Relaxed surfaces of Pt3Ge (C2/m)

Miller indices refer to the conventional cell with roughly a = 7.9 Å, b = 7.9 Å, c = 5.5 Å, beta = 133.6°. A slab's termination, or an adsorbate's site, needn't be the most stable one. Unless it was free, the lattice is the bulk crystal's, which may come from another functional.

A (110) slab (4 Ge and 12 Pt atoms), relaxed in r2SCAN:
16
Lattice="5.4785 0 0 -2.7633 4.8643 0 0 0 21.6532" pbc="T T F"
Pt -0.046 4.513 7.243
Ge -1.164 2.361 7.274
Pt 0.018 0.206 7.456
Pt 1.868 2.405 7.532
Ge 1.212 0.933 9.517
Pt 3.638 0.987 9.5
Pt 0.005 3.172 9.627
Pt 2.742 3.632 9.98
Pt -0.027 1.233 11.673
Pt 2.71 1.692 12.026
Ge 1.503 3.932 12.136
Pt -0.923 3.878 12.153
Pt 0.848 2.459 14.121
Pt 2.698 4.658 14.198
Pt 2.761 0.351 14.41
Ge 3.879 2.503 14.379

A (110) slab with O added as an adsorbate (12 Ge, 1 O and 36 Pt atoms), relaxed in r2SCAN with the first 24 atoms held:
49
Lattice="-8.1936 -4.8643 0 8.2418 -4.8643 0 0 0 21.6532" pbc="T T F"
Ge -1.116 -7.367 6.024
Pt -5.477 -5.216 5.993
Pt 0.002 -5.216 5.993
Pt 5.48 -5.216 5.993
Ge -3.879 -2.503 6.024
Ge 1.6 -2.503 6.024
Pt 0.066 -9.522 6.206
Pt -2.698 -4.658 6.206
Pt 2.781 -4.658 6.206
Pt -3.563 -7.323 6.282
Pt 1.916 -7.323 6.282
Pt -0.848 -2.459 6.282
Pt -4.555 -3.878 8.25
Pt 0.923 -3.878 8.25
Pt 6.402 -3.878 8.25
Ge 1.26 -8.796 8.267
Ge -1.503 -3.932 8.267
Ge 3.975 -3.932 8.267
Pt 0.053 -6.556 8.377
Pt -2.71 -1.692 8.377
Pt 2.768 -1.692 8.377
Pt -2.688 -6.097 8.73
Pt 2.79 -6.097 8.73
Pt 0.027 -1.233 8.73
Pt 0.008 -8.505 10.396
Pt -2.784 -3.632 10.414
Pt 2.703 -3.644 10.408
Pt -0.073 -3.227 10.711
Pt 2.742 -8.078 10.821
Pt -2.752 -8.024 10.795
Ge -4.015 -5.769 10.825
Pt -0.904 -5.873 10.924
Pt 4.599 -5.863 10.89
Ge 1.528 -5.8 10.854
Ge -1.214 -0.955 10.853
Pt 1.762 -1.106 11.011
Pt 0.823 -7.221 12.837
Pt 3.784 -2.418 12.821
Pt 2.728 -5.073 12.912
Pt -2.729 -4.999 12.902
Pt -1.897 -2.356 12.864
Pt -0.114 -0.094 12.92
Ge -1.636 -7.215 13.128
Ge 3.886 -7.243 13.114
Pt 0.094 -4.392 13.149
Pt -5.533 -4.498 13.204
Pt 5.478 -4.547 13.173
Ge 0.999 -2.196 13.386
O 2.467 -1.561 14.276

A (110) slab with O added as an adsorbate (12 Ge, 1 O and 36 Pt atoms), relaxed in r2SCAN with the first 24 atoms held:
49
Lattice="-8.1936 -4.8643 0 8.2418 -4.8643 0 0 0 21.6532" pbc="T T F"
Ge -1.116 -7.367 6.024
Pt -5.477 -5.216 5.993
Pt 0.002 -5.216 5.993
Pt 5.48 -5.216 5.993
Ge -3.879 -2.503 6.024
Ge 1.6 -2.503 6.024
Pt 0.066 -9.522 6.206
Pt -2.698 -4.658 6.206
Pt 2.781 -4.658 6.206
Pt -3.563 -7.323 6.282
Pt 1.916 -7.323 6.282
Pt -0.848 -2.459 6.282
Pt -4.555 -3.878 8.25
Pt 0.923 -3.878 8.25
Pt 6.402 -3.878 8.25
Ge 1.26 -8.796 8.267
Ge -1.503 -3.932 8.267
Ge 3.975 -3.932 8.267
Pt 0.053 -6.556 8.377
Pt -2.71 -1.692 8.377
Pt 2.768 -1.692 8.377
Pt -2.688 -6.097 8.73
Pt 2.79 -6.097 8.73
Pt 0.027 -1.233 8.73
Pt 0.001 -8.506 10.404
Pt 2.71 -3.663 10.402
Pt -2.776 -3.62 10.435
Pt -2.737 -8.052 10.79
Pt 2.742 -8.082 10.792
Pt -0.022 -3.172 10.762
Ge -1.262 -0.916 10.841
Pt -6.359 -5.873 10.934
Pt -0.865 -5.858 10.887
Ge 1.575 -5.86 10.886
Pt 4.561 -5.888 10.93
Ge -3.941 -5.787 10.855
Pt 0.866 -7.29 12.85
Pt -1.782 -2.434 12.835
Pt 3.598 -2.431 12.824
Pt -2.715 -5.097 12.898
Pt 2.697 -5.051 12.945
Pt -0.036 -0.206 12.917
Ge -1.558 -7.242 13.142
Pt 0.043 -4.536 13.143
Ge 1.15 -2.366 13.105
Pt -5.47 -4.566 13.154
Pt 5.506 -4.526 13.201
Ge 4.257 -6.762 13.647
O -4.729 -3.255 14.481

A (110) slab with OH added as an adsorbate (12 Ge, 1 H, 1 O and 36 Pt atoms), relaxed in r2SCAN with the first 24 atoms held:
50
Lattice="-8.1936 -4.8643 0 8.2418 -4.8643 0 0 0 21.6532" pbc="T T F"
Ge -1.116 -7.367 6.024
Pt -5.477 -5.216 5.993
Pt 0.002 -5.216 5.993
Pt 5.48 -5.216 5.993
Ge -3.879 -2.503 6.024
Ge 1.6 -2.503 6.024
Pt 0.066 -9.522 6.206
Pt -2.698 -4.658 6.206
Pt 2.781 -4.658 6.206
Pt -3.563 -7.323 6.282
Pt 1.916 -7.323 6.282
Pt -0.848 -2.459 6.282
Pt -4.555 -3.878 8.25
Pt 0.923 -3.878 8.25
Pt 6.402 -3.878 8.25
Ge 1.26 -8.796 8.267
Ge -1.503 -3.932 8.267
Ge 3.975 -3.932 8.267
Pt 0.053 -6.556 8.377
Pt -2.71 -1.692 8.377
Pt 2.768 -1.692 8.377
Pt -2.688 -6.097 8.73
Pt 2.79 -6.097 8.73
Pt 0.027 -1.233 8.73
Pt -0.01 -8.509 10.414
Pt 2.697 -3.662 10.41
Pt -2.771 -3.622 10.431
Pt 2.726 -8.094 10.722
Pt -2.748 -8.046 10.768
Pt -0.034 -3.181 10.772
Pt -6.372 -5.891 10.921
Pt -0.863 -5.865 10.902
Ge 1.582 -5.852 10.909
Pt 4.575 -5.883 10.904
Ge -3.946 -5.783 10.872
Ge -1.248 -0.944 10.868
Pt 3.591 -2.435 12.812
Pt 0.883 -7.28 12.871
Pt -2.751 -5.059 12.928
Pt -1.924 -2.401 12.862
Pt -0.034 -0.21 12.923
Pt 2.772 -5.141 12.952
Ge -1.581 -7.236 13.091
Pt 0.047 -4.52 13.145
Pt -5.408 -4.386 13.134
Ge 1.145 -2.366 13.116
Pt 5.507 -4.54 13.152
Ge 3.982 -7.191 13.757
O 4.024 -7.093 15.543
H 4.78 -6.581 15.854

A (110) slab with OH added as an adsorbate (12 Ge, 1 H, 1 O and 36 Pt atoms), relaxed in r2SCAN with the first 24 atoms held:
50
Lattice="-8.1936 -4.8643 0 8.2418 -4.8643 0 0 0 21.6532" pbc="T T F"
Ge -1.116 -7.367 6.024
Pt -5.477 -5.216 5.993
Pt 0.002 -5.216 5.993
Pt 5.48 -5.216 5.993
Ge -3.879 -2.503 6.024
Ge 1.6 -2.503 6.024
Pt 0.066 -9.522 6.206
Pt -2.698 -4.658 6.206
Pt 2.781 -4.658 6.206
Pt -3.563 -7.323 6.282
Pt 1.916 -7.323 6.282
Pt -0.848 -2.459 6.282
Pt -4.555 -3.878 8.25
Pt 0.923 -3.878 8.25
Pt 6.402 -3.878 8.25
Ge 1.26 -8.796 8.267
Ge -1.503 -3.932 8.267
Ge 3.975 -3.932 8.267
Pt 0.053 -6.556 8.377
Pt -2.71 -1.692 8.377
Pt 2.768 -1.692 8.377
Pt -2.688 -6.097 8.73
Pt 2.79 -6.097 8.73
Pt 0.027 -1.233 8.73
Pt -2.741 -3.65 10.422
Pt 2.73 -3.631 10.404
Pt 0.026 -8.507 10.454
Pt -2.73 -8.07 10.761
Pt 2.74 -8.029 10.823
Ge 1.514 -5.81 10.841
Pt 0.023 -3.218 10.837
Pt -6.353 -5.863 10.904
Pt -0.893 -5.86 10.912
Pt 4.61 -5.875 10.864
Ge -3.929 -5.802 10.875
Ge -1.202 -0.971 10.88
Pt 0.841 -7.321 12.908
Pt -2.721 -5.093 12.946
Pt 2.804 -5.114 12.853
Pt -1.82 -2.454 12.887
Pt 3.656 -2.449 12.858
Ge -1.682 -7.332 13.009
Pt -0.02 -0.254 12.954
Ge 3.983 -7.291 13.094
Pt 5.52 -4.651 13.158
Pt -5.42 -4.56 13.18
Pt 0.108 -4.481 13.219
Ge 1.227 -2.345 13.163
O 0.371 -6.029 14.655
H 1.199 -5.882 15.13

A (110) slab with OH added as an adsorbate (12 Ge, 1 H, 1 O and 36 Pt atoms), relaxed in r2SCAN with the first 24 atoms held:
50
Lattice="-8.1936 -4.8643 0 8.2418 -4.8643 0 0 0 21.6532" pbc="T T F"
Ge -1.116 -7.367 6.024
Pt -5.477 -5.216 5.993
Pt 0.002 -5.216 5.993
Pt 5.48 -5.216 5.993
Ge -3.879 -2.503 6.024
Ge 1.6 -2.503 6.024
Pt 0.066 -9.522 6.206
Pt -2.698 -4.658 6.206
Pt 2.781 -4.658 6.206
Pt -3.563 -7.323 6.282
Pt 1.916 -7.323 6.282
Pt -0.848 -2.459 6.282
Pt -4.555 -3.878 8.25
Pt 0.923 -3.878 8.25
Pt 6.402 -3.878 8.25
Ge 1.26 -8.796 8.267
Ge -1.503 -3.932 8.267
Ge 3.975 -3.932 8.267
Pt 0.053 -6.556 8.377
Pt -2.71 -1.692 8.377
Pt 2.768 -1.692 8.377
Pt -2.688 -6.097 8.73
Pt 2.79 -6.097 8.73
Pt 0.027 -1.233 8.73
Pt 0.001 -8.528 10.411
Pt -2.771 -3.636 10.429
Pt 2.705 -3.649 10.422
Pt 2.737 -8.039 10.741
Pt -2.729 -8.066 10.791
Pt -0.015 -3.176 10.791
Pt -0.867 -5.865 10.878
Pt 4.596 -5.857 10.863
Ge -3.927 -5.831 10.878
Ge 1.563 -5.821 10.901
Ge -1.234 -0.966 10.871
Pt -6.334 -5.824 10.965
Pt 0.877 -7.34 12.841
Pt -2.708 -5.159 12.907
Pt -1.888 -2.497 12.879
Pt 3.619 -2.525 12.86
Pt -0.039 -0.286 12.934
Pt 2.769 -5.184 12.975
Ge -1.568 -7.342 13.091
Pt 0.067 -4.59 13.149
Pt -5.434 -4.544 13.144
Ge 1.175 -2.435 13.124
Pt 5.519 -4.644 13.172
Ge 4.001 -7.224 13.466
O -4.713 -3.383 15.004
H 2.703 -7.904 15.375

A (110) slab (12 Ge and 36 Pt atoms), relaxed in r2SCAN with the first 24 atoms held:
48
Lattice="-8.1936 -4.8643 0 8.2418 -4.8643 0 0 0 21.6532" pbc="T T F"
Ge -1.116 -7.367 6.024
Pt -5.477 -5.216 5.993
Pt 0.002 -5.216 5.993
Pt 5.48 -5.216 5.993
Ge -3.879 -2.503 6.024
Ge 1.6 -2.503 6.024
Pt 0.066 -9.522 6.206
Pt -2.698 -4.658 6.206
Pt 2.781 -4.658 6.206
Pt -3.563 -7.323 6.282
Pt 1.916 -7.323 6.282
Pt -0.848 -2.459 6.282
Pt -4.555 -3.878 8.25
Pt 0.923 -3.878 8.25
Pt 6.402 -3.878 8.25
Ge 1.26 -8.796 8.267
Ge -1.503 -3.932 8.267
Ge 3.975 -3.932 8.267
Pt 0.053 -6.556 8.377
Pt -2.71 -1.692 8.377
Pt 2.768 -1.692 8.377
Pt -2.688 -6.097 8.73
Pt 2.79 -6.097 8.73
Pt 0.027 -1.233 8.73
Pt 0.016 -8.504 10.419
Pt -2.749 -3.64 10.419
Pt 2.727 -3.646 10.419
Pt -2.726 -8.05 10.775
Pt 2.752 -8.053 10.775
Pt -0.013 -3.185 10.776
Pt -6.357 -5.867 10.905
Pt -0.88 -5.862 10.903
Pt 4.599 -5.865 10.908
Ge -3.929 -5.806 10.883
Ge 1.546 -5.811 10.885
Ge -1.215 -0.942 10.881
Pt 0.899 -7.281 12.87
Pt -2.736 -5.074 12.946
Pt 2.743 -5.08 12.946
Pt -1.87 -2.414 12.867
Pt 3.611 -2.42 12.864
Pt -0.022 -0.214 12.944
Ge -1.55 -7.23 13.127
Ge 3.923 -7.238 13.134
Ge 1.164 -2.371 13.131
Pt -5.435 -4.527 13.16
Pt 0.044 -4.522 13.161
Pt 5.525 -4.517 13.163
